Relaxed point defects in Y6GaS3Te2 (C2/m)

Each is one defect in a periodic cell, named by the atoms that it adds and removes. Nearby atoms may have rearranged, and its site needn't be the most stable one. Unless it was free, the lattice is the bulk crystal's, which may come from another functional.

One Ga vacancy (Ga3S12Te8Y24), relaxed in r2SCAN+rVV10:
47
Lattice="5.9507 6.1569 -6.649 -5.9507 6.1569 6.649 2.3911 -24.6274 13.3142" pbc="T T T"
S 4.749 3.976 -3.309
Y 5.989 -1.922 -1.779
Y 2.475 4.232 -1.8
Y 2.475 8.082 -1.8
Te 3.499 -1.986 0.02
Te 3.499 1.986 0.02
Te 0 4.025 0
Te 0 8.289 0
Y 4.661 -4.221 1.787
Y 1.3 6.157 1.778
Y 1.111 -1.93 1.924
Y 1.111 1.93 1.924
S 5.984 -10.161 3.324
S 2.357 -4.004 3.341
S -1.201 2.181 3.34
S -1.205 6.157 3.317
S 2.436 0 3.354
Y -3.729 6.157 4.72
Y 3.376 -6.157 4.823
Y -0.163 0 4.812
Y 3.681 -10.378 4.878
Y 0.039 -4.234 4.87
Ga 4.783 -12.314 6.651
Te 1.196 -10.281 6.657
Ga 1.196 -6.157 6.657
Te 1.196 -2.033 6.657
Ga -2.392 0 6.663
Y 2.352 -8.079 8.444
Y -1.29 -1.936 8.436
Y 2.554 -12.314 8.502
Y -0.985 -6.157 8.491
Y 6.12 -18.471 8.594
S 3.596 -18.471 9.997
S 3.593 -14.495 9.975
S -0.045 -12.314 9.96
S 0.034 -8.31 9.973
S -3.593 -2.153 9.99
Y 1.28 -14.244 11.391
Y 1.28 -10.383 11.391
Y 1.091 -18.471 11.536
Y -2.27 -8.093 11.527
Te -1.108 -14.3 13.295
Te -1.108 -10.327 13.295
Y -0.084 -20.396 15.114
Y -0.084 -16.545 15.114
Y -3.598 -10.391 15.093
S -2.358 -16.29 16.624
